Relaxed point defects in Ca2SnO4 (Pbam)

Each is one defect in a periodic cell, named by the atoms that it adds and removes. Nearby atoms may have rearranged, and its site needn't be the most stable one. Unless it was free, the lattice is the bulk crystal's, which may come from another functional.

Ti in place of one Sn atom (Ca24O48Sn11Ti, charge +1, atomic moments summing to 0.9 μB), relaxed in r2SCAN:
84
Lattice="5.7442 -9.7152 0 5.7442 9.7152 0 5.7442 0 9.7996" pbc="T T T"
Ca 6.159 -6.631 0.001
O 4.183 -5.334 0.004
Ca 2.476 -1.75 0.004
Ca 8.209 -1.756 0
Ca 3.283 1.757 0
Ca 9.016 1.753 0.003
O 7.31 5.339 0.005
Ca 5.333 6.63 0.001
O 10.226 -0.459 0.091
O 1.264 0.465 0.086
O 7.841 -6.734 1.629
Sn 8.619 -4.856 1.627
O 3.645 -2.978 1.629
O 9.396 -2.979 1.629
O 6.521 -1.872 1.63
Sn 5.747 0.001 1.626
Ti 11.476 -0.003 1.635
O 10.734 1.8 1.627
O 4.97 1.874 1.63
O 7.847 2.98 1.629
Sn 8.619 4.857 1.628
O 6.499 7.925 1.629
O 10.225 -0.459 3.166
O 12.752 0.467 3.171
Ca 6.16 -6.633 3.256
O 9.926 -5.32 3.261
O 7.313 -4.392 3.261
Ca 5.346 -3.096 3.264
Ca 11.077 -3.083 3.258
Ca 8.209 -1.756 3.259
O 4.437 -0.46 3.269
O 7.055 0.462 3.269
Ca 3.283 1.758 3.259
Ca 9.016 1.752 3.255
Ca 6.147 3.096 3.265
O 9.928 4.379 3.253
O 7.31 5.338 3.253
Ca 8.221 7.967 3.255
O 7.835 -6.737 4.889
Sn 8.619 -4.856 4.89
O 9.4 -2.974 4.889
O 6.525 -1.87 4.903
O 12.274 -1.861 4.867
Sn 5.747 0.002 4.91
Sn 11.491 0.001 4.875
O 4.966 1.872 4.904
O 10.707 1.864 4.868
O 7.837 2.986 4.892
Sn 8.619 4.858 4.895
O 9.398 6.731 4.89
Ca 9.02 -7.949 6.533
O 9.923 -5.325 6.527
O 7.313 -4.386 6.528
Ca 11.086 -3.092 6.525
Ca 8.215 -1.764 6.532
Ca 13.96 -1.764 6.525
O 10.185 -0.469 6.503
O 12.797 0.469 6.503
Ca 9.021 1.767 6.525
Ca 6.149 3.096 6.533
Ca 11.893 3.096 6.525
O 9.923 4.391 6.531
O 7.314 5.328 6.53
Ca 11.085 6.626 6.532
O 4.44 -0.469 6.555
O 7.054 0.47 6.555
O 10.707 -7.851 8.189
Sn 8.619 -4.858 8.161
O 9.398 -2.984 8.167
O 6.529 -1.862 8.192
O 12.27 -1.87 8.154
Sn 5.747 0.002 8.183
Sn 11.491 0.001 8.151
O 10.711 1.871 8.154
O 7.836 2.977 8.169
O 13.581 2.987 8.165
Sn 8.618 4.859 8.168
O 9.401 6.741 8.169
O 13.056 -4.391 9.796
Ca 11.09 -3.094 9.794
O 10.178 -0.461 9.788
O 12.803 0.462 9.788
Ca 11.891 3.094 9.793
O 9.928 4.396 9.796

Ti in place of one Sn atom (Ca24O48Sn11Ti, charge +3, atomic moments summing to 0.9 μB), loosely relaxed in r2SCAN:
84
Lattice="5.7442 -9.7152 0 5.7442 9.7152 0 5.7442 0 9.7996" pbc="T T T"
Ca 6.129 -6.541 0.013
Ca 2.506 -1.848 0.022
O 10.238 -0.477 0.01
O 4.397 -0.421 0.007
O 7.073 0.441 0
Ca 9.011 1.776 0
Ca 3.408 1.909 0.022
O 1.645 0.521 1.08
O 7.827 -6.674 1.623
Sn 8.617 -4.806 1.621
O 3.661 -2.999 1.627
O 9.406 -2.94 1.625
O 6.499 -1.876 1.624
Ti 11.162 -0.18 1.641
Sn 5.752 0.01 1.63
O 10.776 1.702 1.623
O 5.048 1.914 1.625
O 7.867 2.978 1.625
Sn 8.626 4.848 1.626
O 6.436 7.913 1.621
O 7.317 -9.201 2.457
Ca 6.133 -6.556 3.24
O 4.401 -0.424 3.243
Ca 3.412 1.912 3.237
Ca 8.247 7.883 3.231
O 9.918 -5.329 3.253
O 7.32 -4.362 3.264
Ca 5.341 -3.108 3.26
Ca 11.08 -3.134 3.26
Ca 8.168 -1.797 3.273
O 10.221 -0.483 3.254
O 7.081 0.444 3.251
Ca 9.012 1.78 3.254
Ca 6.194 3.14 3.266
O 9.925 4.367 3.254
O 7.321 5.344 3.258
O 7.82 -6.753 4.847
O 12.272 -1.781 4.811
Sn 5.741 0.01 4.824
O 10.747 1.822 4.837
Sn 8.613 -4.859 4.895
O 9.409 -2.979 4.897
O 6.483 -1.872 4.911
O 4.993 1.89 4.902
O 7.855 2.97 4.902
Sn 8.62 4.843 4.894
O 9.387 6.716 4.886
Sn 11.315 -0.065 5.085
O 4.331 -0.467 6.439
Ca 8.992 -7.935 6.497
O 9.917 -5.354 6.52
O 7.306 -4.389 6.524
Ca 11.064 -3.152 6.543
Ca 8.174 -1.805 6.535
Ca 13.917 -1.804 6.514
O 6.993 0.462 6.527
O 12.74 0.462 6.523
Ca 6.154 3.089 6.532
Ca 11.897 3.087 6.521
O 9.916 4.361 6.53
O 7.308 5.326 6.526
Ca 11.064 6.563 6.508
O 10.071 -0.468 6.613
Ca 8.992 1.778 6.555
Sn 5.57 -0.064 7.972
O 12.226 -1.87 8.141
O 10.75 -7.89 8.218
Sn 8.62 -4.874 8.153
O 9.387 -3.001 8.163
O 6.536 -1.774 8.244
Sn 11.482 0.011 8.218
O 10.734 1.889 8.152
O 7.82 2.959 8.208
O 13.598 2.969 8.15
Sn 8.614 4.856 8.154
O 9.41 6.739 8.151
O 9.922 -5.344 9.796
O 13.065 -4.355 9.78
Ca 11.087 -3.107 9.79
Ca 13.917 -1.796 9.777
Ca 11.938 3.141 9.787
O 9.92 4.388 9.794
O 13.067 5.347 9.792
Ca 11.079 6.585 9.79

Co in place of one Sn atom (Ca24CoO48Sn11, charge -1, atomic moments summing to 2 μB), relaxed in r2SCAN:
84
Lattice="5.7442 -9.7152 0 5.7442 9.7152 0 5.7442 0 9.7996" pbc="T T T"
Ca 6.16 -6.711 0.022
O 4.192 -5.33 0.01
Ca 5.33 -3.104 -0.001
Ca 2.434 -1.706 0.023
O 1.283 0.483 0.007
Ca 3.272 1.744 0.005
Ca 9.046 1.685 0.016
O 7.298 5.335 0.012
Ca 5.317 6.714 0.016
O 7.865 -6.736 1.632
Sn 8.618 -4.859 1.631
O 3.633 -2.972 1.633
O 9.371 -2.981 1.63
O 6.513 -1.879 1.631
Sn 5.746 -0.001 1.631
Co 11.491 -0.001 1.631
O 10.759 1.723 1.63
O 4.979 1.878 1.63
O 7.858 2.97 1.629
Sn 8.618 4.856 1.632
O 6.477 7.99 1.631
Ca 6.174 -6.717 3.246
Ca 11.076 -3.006 3.24
Ca 9.058 1.705 3.238
Ca 8.19 8.027 3.245
O 9.932 -5.312 3.266
O 7.306 -4.402 3.264
Ca 5.335 -3.101 3.263
Ca 8.22 -1.746 3.257
O 4.452 -0.461 3.265
O 10.209 -0.485 3.253
O 7.061 0.458 3.266
O 12.861 0.497 3.347
Ca 3.293 1.762 3.272
Ca 6.162 3.102 3.263
O 9.939 4.378 3.25
O 7.299 5.328 3.251
Sn 11.508 0.002 4.844
O 7.85 -6.726 4.906
Sn 8.619 -4.852 4.892
O 9.39 -2.975 4.895
O 6.527 -1.879 4.896
O 12.278 -1.891 4.909
Sn 5.751 -0.001 4.913
O 4.981 1.88 4.901
O 10.704 1.88 4.904
O 7.846 2.979 4.886
Sn 8.62 4.855 4.886
O 9.392 6.731 4.888
Ca 9.02 -7.96 6.535
O 9.928 -5.314 6.533
O 7.308 -4.394 6.534
Ca 11.084 -3.096 6.523
Ca 8.214 -1.759 6.539
Ca 13.96 -1.758 6.527
O 4.441 -0.467 6.52
O 10.184 -0.466 6.518
O 7.051 0.463 6.543
O 12.795 0.464 6.541
Ca 9.022 1.756 6.522
Ca 6.152 3.094 6.538
Ca 11.895 3.09 6.525
O 9.927 4.391 6.528
O 7.308 5.311 6.528
Ca 11.084 6.622 6.535
Sn 11.483 -0.002 8.147
O 10.702 -7.827 8.153
Sn 8.617 -4.858 8.174
O 9.389 -2.982 8.175
O 6.532 -1.883 8.157
O 12.255 -1.883 8.161
Sn 5.728 -0.005 8.218
O 10.709 1.877 8.165
O 7.846 2.971 8.166
O 13.587 2.981 8.173
Sn 8.617 4.849 8.17
O 9.386 6.723 8.155
O 15.864 -0.5 9.715
O 13.048 -4.405 9.796
Ca 13.944 -1.764 9.789
O 10.176 -0.46 9.795
O 12.783 0.458 9.796
Ca 11.901 3.099 9.798
O 9.93 4.4 9.798

Co in place of one Sn atom (Ca24CoO48Sn11, charge +1, atomic moments summing to 1.9 μB), relaxed in r2SCAN:
84
Lattice="5.7442 -9.7152 0 5.7442 9.7152 0 5.7442 0 9.7996" pbc="T T T"
Ca 6.169 -6.643 0.003
O 4.186 -5.348 0.018
Ca 8.205 -1.765 0.011
Ca 2.471 -1.741 0.008
Ca 9.02 1.737 0.009
Ca 3.287 1.762 0.01
O 7.305 5.345 0.018
Ca 5.324 6.64 0.004
O 10.266 -0.468 0.146
O 1.226 0.465 0.144
O 7.843 -6.731 1.631
Sn 8.619 -4.859 1.631
O 3.625 -2.967 1.631
O 9.394 -2.986 1.631
O 6.514 -1.877 1.631
Sn 5.746 -0.001 1.632
Co 11.49 -0.001 1.631
O 10.803 1.659 1.63
O 4.977 1.875 1.63
O 7.867 2.965 1.631
Sn 8.618 4.857 1.631
O 6.433 8.055 1.63
O 10.267 -0.467 3.115
O 12.714 0.465 3.117
O 9.93 4.368 3.244
O 7.305 5.345 3.244
Ca 6.168 -6.643 3.258
O 9.926 -5.323 3.267
O 7.31 -4.394 3.267
Ca 5.34 -3.104 3.265
Ca 11.068 -3.075 3.258
Ca 8.204 -1.765 3.251
O 4.427 -0.454 3.275
O 7.064 0.451 3.275
Ca 9.02 1.738 3.253
Ca 3.287 1.762 3.251
Ca 6.151 3.101 3.266
Ca 8.215 7.974 3.253
O 7.837 -6.746 4.884
Sn 8.618 -4.859 4.897
O 9.399 -2.972 4.884
O 6.521 -1.872 4.905
O 12.276 -1.865 4.863
Sn 5.746 -0.001 4.92
Sn 11.49 -0.001 4.854
O 4.97 1.869 4.905
O 10.704 1.862 4.863
O 7.841 2.982 4.886
Sn 8.618 4.857 4.893
O 9.395 6.731 4.886
Ca 9.024 -7.946 6.536
O 9.924 -5.324 6.531
O 7.312 -4.393 6.531
Ca 11.085 -3.095 6.524
Ca 8.211 -1.772 6.536
Ca 13.956 -1.771 6.525
O 10.18 -0.47 6.484
O 12.8 0.468 6.485
Ca 9.024 1.768 6.525
Ca 6.15 3.092 6.536
Ca 11.895 3.092 6.525
O 9.924 4.39 6.531
O 7.312 5.322 6.531
Ca 11.085 6.62 6.537
O 4.437 -0.47 6.576
O 7.055 0.467 6.576
Sn 11.49 -0.002 8.138
O 10.704 -7.853 8.198
Sn 8.618 -4.859 8.168
O 9.395 -2.984 8.175
O 6.531 -1.864 8.198
O 12.265 -1.872 8.157
Sn 5.746 -0.001 8.209
O 10.715 1.869 8.157
O 7.837 2.969 8.177
O 13.585 2.981 8.175
Sn 8.618 4.856 8.166
O 9.399 6.744 8.177
O 13.054 -4.395 9.795
Ca 11.085 -3.104 9.796
O 10.173 -0.453 9.786
O 12.806 0.45 9.785
Ca 11.895 3.101 9.796
O 9.926 4.393 9.795

Co in place of one Sn atom (Ca24CoO48Sn11, charge +3, atomic moments summing to 3.7 μB), relaxed in r2SCAN:
84
Lattice="5.7442 -9.7152 0 5.7442 9.7152 0 5.7442 0 9.7996" pbc="T T T"
Ca 6.16 -6.623 0.002
O 4.179 -5.354 0.019
O 7.318 -4.389 -0.001
Ca 2.481 -1.751 0.008
Ca 8.203 -1.772 0.007
Ca 9.009 1.749 0.009
Ca 3.286 1.767 0.009
O 4.175 4.388 -0.001
O 7.313 5.351 0.019
Ca 5.333 6.62 0
O 10.278 -0.462 0.18
O 1.214 0.461 0.173
O 7.825 -6.732 1.632
Sn 8.618 -4.858 1.63
O 3.636 -2.968 1.63
O 9.412 -2.984 1.63
O 6.523 -1.876 1.631
Sn 5.746 -0.002 1.632
Co 11.486 -0.002 1.635
O 10.8 1.657 1.63
O 4.968 1.873 1.632
O 7.856 2.966 1.631
Sn 8.618 4.857 1.631
O 6.436 8.058 1.629
O 10.279 -0.463 3.083
O 12.7 0.459 3.084
O 9.923 4.361 3.242
O 7.313 5.353 3.243
Ca 6.16 -6.622 3.26
O 9.919 -5.328 3.262
O 7.318 -4.388 3.263
Ca 5.343 -3.106 3.266
Ca 11.076 -3.096 3.259
Ca 8.203 -1.772 3.253
O 4.432 -0.457 3.277
O 7.06 0.454 3.277
Ca 9.01 1.75 3.253
Ca 3.287 1.768 3.255
Ca 6.148 3.104 3.267
Ca 8.226 7.963 3.252
O 12.281 -1.852 4.847
O 10.698 1.85 4.847
O 7.825 -6.742 4.881
Sn 8.618 -4.86 4.902
O 9.412 -2.976 4.879
O 6.531 -1.867 4.903
Sn 5.745 -0.001 4.924
Sn 11.49 0 4.869
O 4.961 1.866 4.903
O 7.834 2.983 4.887
Sn 8.618 4.856 4.89
O 9.402 6.73 4.887
Ca 9.018 -7.945 6.536
O 9.921 -5.335 6.534
O 7.316 -4.384 6.534
Ca 11.085 -3.097 6.531
Ca 8.218 -1.773 6.535
Ca 13.963 -1.772 6.526
O 10.184 -0.473 6.478
O 12.796 0.47 6.478
Ca 9.018 1.77 6.526
Ca 6.152 3.094 6.531
Ca 11.896 3.093 6.531
O 9.92 4.38 6.528
O 7.317 5.332 6.527
Ca 11.084 6.62 6.531
O 4.441 -0.472 6.583
O 7.052 0.47 6.582
Sn 11.491 -0.002 8.137
O 10.698 -7.866 8.213
Sn 8.618 -4.86 8.171
O 9.402 -2.986 8.173
O 6.538 -1.854 8.212
O 12.274 -1.868 8.158
Sn 5.748 -0.002 8.196
O 10.705 1.864 8.159
O 7.825 2.974 8.181
O 13.578 2.982 8.174
Sn 8.618 4.858 8.16
O 9.412 6.74 8.181
Ca 11.088 -3.108 9.795
O 10.177 -0.457 9.784
O 12.803 0.454 9.785
Ca 11.891 3.104 9.795

Co in place of one Sn atom (Ca24CoO48Sn11, charge -3, atomic moments summing to 3.6 μB), relaxed in r2SCAN:
84
Lattice="5.7442 -9.7152 0 5.7442 9.7152 0 5.7442 0 9.7996" pbc="T T T"
Ca 6.153 -6.717 0.022
O 7.302 -4.406 -0.001
Ca 2.419 -1.695 0.021
O 4.441 -0.463 0.004
O 7.051 0.461 0.004
Ca 9.072 1.691 0.021
O 4.19 4.404 0
Ca 5.339 6.714 0.021
O 7.862 -6.75 1.631
Sn 8.618 -4.859 1.63
O 3.645 -2.965 1.631
O 9.374 -2.968 1.631
O 6.519 -1.889 1.63
Sn 5.746 -0.001 1.631
Co 11.49 -0.002 1.632
O 4.973 1.886 1.63
O 10.711 1.856 1.631
O 7.847 2.963 1.63
Sn 8.618 4.857 1.631
O 6.525 7.857 1.631
Ca 6.153 -6.717 3.24
Ca 11.083 -3.001 3.24
Ca 9.073 1.693 3.241
Ca 8.163 8.021 3.241
O 9.934 -5.312 3.262
O 7.302 -4.407 3.262
Ca 5.326 -3.103 3.263
Ca 8.216 -1.75 3.272
O 4.441 -0.463 3.258
O 7.052 0.461 3.257
Ca 3.276 1.748 3.272
Ca 6.166 3.101 3.263
O 9.942 4.406 3.265
O 7.294 5.306 3.264
O 10.118 -0.486 3.402
O 12.865 0.484 3.405
O 7.849 -6.738 4.91
Sn 8.617 -4.859 4.89
O 9.387 -2.979 4.91
O 6.521 -1.893 4.895
O 12.272 -1.902 4.929
Sn 5.747 -0.001 4.898
Sn 11.49 -0.001 4.865
O 4.971 1.89 4.895
O 10.709 1.899 4.929
O 7.848 2.964 4.894
Sn 8.618 4.856 4.887
O 9.387 6.748 4.893
Ca 9.02 -7.968 6.535
O 9.933 -5.313 6.531
O 7.303 -4.404 6.531
Ca 11.081 -3.103 6.528
Ca 8.215 -1.75 6.535
Ca 13.96 -1.749 6.526
O 4.438 -0.46 6.504
O 7.055 0.458 6.504
Ca 9.021 1.747 6.526
Ca 6.155 3.1 6.533
Ca 11.899 3.1 6.528
O 9.932 4.402 6.53
O 7.304 5.31 6.53
Ca 11.081 6.613 6.533
O 10.181 -0.461 6.557
O 12.799 0.458 6.557
O 10.708 -7.816 8.132
O 6.527 -1.901 8.132
Sn 8.618 -4.859 8.173
O 9.388 -2.967 8.168
O 12.265 -1.893 8.166
Sn 5.746 -0.001 8.197
Sn 11.49 -0.001 8.162
O 10.715 1.89 8.167
O 7.849 2.977 8.151
O 13.592 2.964 8.168
Sn 8.618 4.856 8.172
O 9.387 6.736 8.151
O 15.86 -0.486 9.658
O 7.117 0.484 9.661
O 9.941 -5.308 9.797
Ca 11.07 -3.103 9.798
Ca 13.96 -1.751 9.789
Ca 9.02 1.747 9.789
Ca 11.91 3.101 9.798
O 13.039 5.306 9.797

Co in place of one Sn atom (Ca24CoO48Sn11, charge -2, atomic moments summing to 2.9 μB), relaxed in r2SCAN:
84
Lattice="5.7442 -9.7152 0 5.7442 9.7152 0 5.7442 0 9.7996" pbc="T T T"
Ca 6.151 -6.728 0.022
O 7.304 -4.403 0
Ca 5.326 -3.102 0
Ca 2.418 -1.697 0.019
O 4.442 -0.466 0.007
O 7.048 0.463 0.007
Ca 9.073 1.691 0.019
Ca 6.165 3.099 0
O 4.188 4.4 0
Ca 5.34 6.727 0.021
O 7.864 -6.739 1.631
Sn 8.618 -4.859 1.63
O 3.645 -2.978 1.631
O 9.372 -2.979 1.631
O 6.516 -1.88 1.631
Sn 5.746 -0.001 1.63
Co 11.49 -0.001 1.633
O 10.708 1.849 1.631
O 4.975 1.878 1.631
O 7.847 2.976 1.63
Sn 8.618 4.856 1.631
O 6.528 7.865 1.632
Ca 6.152 -6.729 3.24
Ca 11.085 -2.989 3.24
Ca 9.074 1.694 3.243
Ca 8.163 8.022 3.243
O 9.93 -5.315 3.261
O 7.305 -4.403 3.261
Ca 5.327 -3.102 3.261
Ca 8.218 -1.754 3.271
O 4.445 -0.465 3.254
O 7.049 0.463 3.254
Ca 3.276 1.754 3.272
Ca 6.166 3.1 3.261
O 9.938 4.402 3.264
O 7.298 5.31 3.264
O 10.121 -0.492 3.413
O 12.867 0.49 3.421
O 7.851 -6.726 4.911
Sn 8.618 -4.858 4.891
O 9.385 -2.99 4.91
O 6.519 -1.885 4.889
O 12.273 -1.897 4.935
Sn 5.747 -0.001 4.895
Sn 11.491 -0.001 4.875
O 4.974 1.883 4.89
O 10.708 1.894 4.934
O 7.849 2.976 4.893
Sn 8.618 4.856 4.886
O 9.387 6.735 4.893
Ca 9.019 -7.968 6.532
O 9.93 -5.315 6.533
O 7.305 -4.402 6.533
Ca 11.084 -3.098 6.529
Ca 8.216 -1.75 6.532
Ca 13.961 -1.75 6.529
O 4.439 -0.464 6.491
O 7.053 0.462 6.493
Ca 9.02 1.748 6.529
Ca 6.152 3.094 6.532
Ca 11.896 3.095 6.53
O 9.929 4.4 6.529
O 7.307 5.312 6.529
Ca 11.083 6.619 6.531
O 10.183 -0.465 6.568
O 12.797 0.462 6.57
O 10.707 -7.821 8.127
O 6.529 -1.897 8.127
Sn 8.618 -4.859 8.174
O 9.386 -2.979 8.168
O 12.262 -1.885 8.171
Sn 5.745 -0.002 8.187
Sn 11.489 -0.001 8.168
O 10.716 1.883 8.171
O 7.851 2.987 8.151
O 13.594 2.977 8.167
Sn 8.618 4.855 8.172
O 9.385 6.723 8.15
O 15.857 -0.493 9.641
O 7.114 0.489 9.649
O 9.937 -5.312 9.797
Ca 13.959 -1.756 9.789
Ca 9.018 1.751 9.79
O 13.043 5.31 9.797

Co in place of one Sn atom (Ca24CoO48Sn11, atomic moments summing to 1 μB), relaxed in r2SCAN:
84
Lattice="5.7442 -9.7152 0 5.7442 9.7152 0 5.7442 0 9.7996" pbc="T T T"
Ca 6.155 -6.681 0.024
O 4.187 -5.338 0.011
Ca 8.216 -1.754 0.008
Ca 2.447 -1.732 0.027
Ca 9.044 1.728 0.026
Ca 3.275 1.751 0.009
O 7.304 5.336 0.011
Ca 5.335 6.679 0.023
O 10.259 -0.473 0.125
O 1.229 0.469 0.127
O 7.857 -6.733 1.63
Sn 8.618 -4.859 1.631
O 3.638 -2.974 1.631
O 9.379 -2.985 1.631
O 6.518 -1.876 1.631
Sn 5.746 -0.001 1.631
Co 11.49 -0.001 1.631
O 10.762 1.727 1.631
O 4.973 1.873 1.631
O 7.854 2.971 1.631
Sn 8.618 4.857 1.631
O 6.473 7.986 1.631
O 10.263 -0.471 3.135
O 12.721 0.47 3.137
Ca 6.157 -6.681 3.238
Ca 11.081 -3.037 3.237
Ca 9.045 1.73 3.235
Ca 8.192 7.985 3.236
O 9.928 -5.321 3.265
O 7.308 -4.396 3.265
Ca 5.338 -3.102 3.267
Ca 8.216 -1.754 3.253
O 4.431 -0.456 3.274
O 7.062 0.453 3.274
Ca 3.275 1.752 3.254
Ca 6.154 3.1 3.267
O 9.932 4.377 3.251
O 7.304 5.335 3.251
Sn 11.493 0 4.832
O 7.84 -6.745 4.886
Sn 8.618 -4.859 4.889
O 9.396 -2.972 4.885
O 6.523 -1.873 4.904
O 12.278 -1.87 4.883
Sn 5.746 -0.001 4.923
O 4.969 1.87 4.904
O 10.701 1.867 4.882
O 7.841 2.981 4.89
Sn 8.618 4.856 4.891
O 9.395 6.731 4.89
Ca 9.023 -7.95 6.539
O 9.924 -5.322 6.528
O 7.312 -4.395 6.528
Ca 11.085 -3.094 6.519
Ca 8.213 -1.768 6.538
Ca 13.957 -1.768 6.523
O 10.183 -0.47 6.488
O 12.798 0.468 6.49
Ca 9.023 1.765 6.523
Ca 6.151 3.091 6.542
Ca 11.895 3.091 6.519
O 9.924 4.392 6.534
O 7.312 5.319 6.534
Ca 11.085 6.622 6.542
O 4.438 -0.47 6.57
O 7.052 0.467 6.573
Sn 11.49 -0.002 8.137
O 10.701 -7.848 8.179
Sn 8.618 -4.859 8.17
O 9.395 -2.984 8.171
O 6.535 -1.87 8.179
O 12.267 -1.873 8.157
Sn 5.742 -0.002 8.23
O 10.713 1.87 8.157
O 7.84 2.969 8.176
O 13.585 2.981 8.171
Sn 8.618 4.856 8.173
O 9.395 6.742 8.175
O 13.051 -4.397 9.796
Ca 11.082 -3.102 9.795
O 10.174 -0.456 9.787
O 12.805 0.453 9.787
Ca 11.898 3.1 9.794
O 9.929 4.394 9.796

Co in place of one Sn atom (Ca24CoO48Sn11, charge +2, atomic moments summing to 2.8 μB), relaxed in r2SCAN:
84
Lattice="5.7442 -9.7152 0 5.7442 9.7152 0 5.7442 0 9.7996" pbc="T T T"
Ca 6.164 -6.628 0.001
O 4.185 -5.35 0.018
O 7.314 -4.39 -0.001
Ca 8.197 -1.769 0.008
Ca 2.485 -1.749 0.009
Ca 9.007 1.748 0.009
Ca 3.294 1.766 0.008
O 4.178 4.388 0
O 7.307 5.347 0.018
Ca 5.328 6.625 0.001
O 10.276 -0.464 0.169
O 1.217 0.462 0.167
O 7.829 -6.734 1.631
Sn 8.618 -4.859 1.631
O 3.629 -2.97 1.631
O 9.407 -2.984 1.631
O 6.518 -1.876 1.631
Sn 5.746 -0.001 1.63
Co 11.49 -0.001 1.631
O 10.801 1.651 1.631
O 4.973 1.875 1.631
O 7.863 2.967 1.631
Sn 8.618 4.857 1.631
O 6.435 8.063 1.631
O 10.275 -0.464 3.094
O 12.704 0.462 3.093
O 9.929 4.365 3.244
O 7.307 5.348 3.244
Ca 6.164 -6.627 3.261
O 9.922 -5.327 3.263
O 7.314 -4.39 3.262
Ca 5.342 -3.103 3.263
Ca 11.071 -3.09 3.261
Ca 8.198 -1.769 3.254
O 4.427 -0.452 3.276
O 7.064 0.449 3.276
Ca 9.007 1.747 3.253
Ca 3.294 1.766 3.253
Ca 6.15 3.1 3.264
Ca 8.229 7.965 3.252
O 12.282 -1.854 4.85
O 7.828 -6.743 4.883
Sn 8.618 -4.859 4.897
O 9.408 -2.974 4.883
O 6.525 -1.871 4.908
Sn 5.746 -0.001 4.915
Sn 11.489 -0.001 4.866
O 4.966 1.868 4.909
O 10.698 1.852 4.85
O 7.837 2.983 4.887
Sn 8.618 4.856 4.89
O 9.399 6.729 4.887
Ca 9.019 -7.946 6.535
O 9.92 -5.333 6.533
O 7.316 -4.386 6.533
Ca 11.084 -3.096 6.53
Ca 8.217 -1.772 6.535
Ca 13.961 -1.773 6.526
O 10.184 -0.471 6.48
O 12.796 0.468 6.479
Ca 9.019 1.77 6.527
Ca 6.152 3.093 6.531
Ca 11.896 3.094 6.531
O 9.92 4.383 6.529
O 7.316 5.33 6.529
Ca 11.084 6.619 6.53
O 4.44 -0.471 6.582
O 7.052 0.468 6.581
Sn 11.49 -0.002 8.147
O 10.698 -7.864 8.211
Sn 8.618 -4.859 8.172
O 9.399 -2.986 8.174
O 6.538 -1.856 8.211
O 12.27 -1.871 8.152
Sn 5.747 -0.001 8.196
O 10.711 1.868 8.153
O 7.828 2.972 8.178
O 13.581 2.983 8.174
Sn 8.618 4.856 8.165
O 9.408 6.74 8.179
Ca 11.086 -3.102 9.798
O 10.171 -0.452 9.785
O 12.809 0.449 9.784
Ca 11.894 3.1 9.798

Cr in place of one Sn atom (Ca24CrO48Sn11, charge +2), loosely relaxed in r2SCAN:
84
Lattice="5.7442 -9.7152 0 5.7442 9.7152 0 5.7442 0 9.7996" pbc="T T T"
Ca 6.18 -6.66 0.001
O 4.172 -5.368 0.022
O 7.314 -4.38 0.001
Ca 5.304 -3.127 0.003
Ca 8.132 -1.852 0.008
Ca 2.465 -1.71 0.003
O 4.432 -0.463 0
O 7.086 0.424 0.005
O 1.229 0.467 0.023
Ca 3.262 1.735 0.007
Ca 6.126 3.093 0.006
O 7.291 5.339 0.023
O 10.223 -0.482 0.28
O 7.836 -6.738 1.633
Sn 8.617 -4.871 1.633
O 3.593 -2.966 1.633
O 9.414 -2.989 1.633
O 6.482 -1.905 1.633
Cr 11.2 -0.118 1.633
Sn 5.748 -0.012 1.634
O 10.845 1.61 1.633
O 4.969 1.861 1.633
O 7.856 2.963 1.633
Sn 8.6 4.857 1.633
O 6.419 8.129 1.633
O 10.224 -0.482 2.987
O 12.718 0.467 3.244
O 9.916 4.347 3.244
O 7.29 5.339 3.244
Ca 6.179 -6.66 3.265
O 9.921 -5.324 3.273
O 7.314 -4.38 3.265
Ca 5.304 -3.126 3.263
Ca 11.066 -3.146 3.284
Ca 8.132 -1.851 3.259
O 4.431 -0.464 3.266
O 7.088 0.424 3.261
Ca 3.262 1.735 3.259
Ca 8.983 1.793 3.277
Ca 6.126 3.093 3.26
Ca 8.209 8.005 3.263
O 7.822 -6.741 4.901
Sn 8.608 -4.863 4.904
O 9.397 -2.976 4.883
O 6.507 -1.89 4.904
O 12.243 -1.862 4.858
Sn 5.747 -0.011 4.88
O 10.69 1.828 4.856
O 4.975 1.863 4.901
O 7.829 2.988 4.888
Sn 8.604 4.863 4.89
O 9.376 6.737 4.886
Sn 11.61 0.045 4.961
Ca 9.037 -7.938 6.533
O 9.912 -5.327 6.54
O 7.306 -4.383 6.539
Ca 11.079 -3.088 6.538
Ca 8.226 -1.775 6.524
Ca 13.97 -1.775 6.542
O 10.223 -0.471 6.499
O 7.107 0.461 6.498
Ca 9.037 1.777 6.533
Ca 6.146 3.122 6.521
Ca 11.89 3.122 6.545
O 9.911 4.388 6.526
O 7.306 5.332 6.527
Ca 11.078 6.628 6.528
O 4.48 -0.471 6.567
O 12.851 0.461 6.568
Sn 5.866 0.045 8.105
O 10.69 -7.887 8.21
Sn 8.604 -4.852 8.175
O 9.376 -2.978 8.18
O 6.499 -1.862 8.208
O 12.252 -1.889 8.162
Sn 11.49 -0.011 8.184
O 10.72 1.863 8.165
O 7.822 2.974 8.165
O 13.573 2.988 8.178
Sn 8.608 4.852 8.162
O 9.397 6.74 8.183
Ca 14.726 1.793 9.788
O 9.921 4.391 9.793
Ca 11.066 6.569 9.782
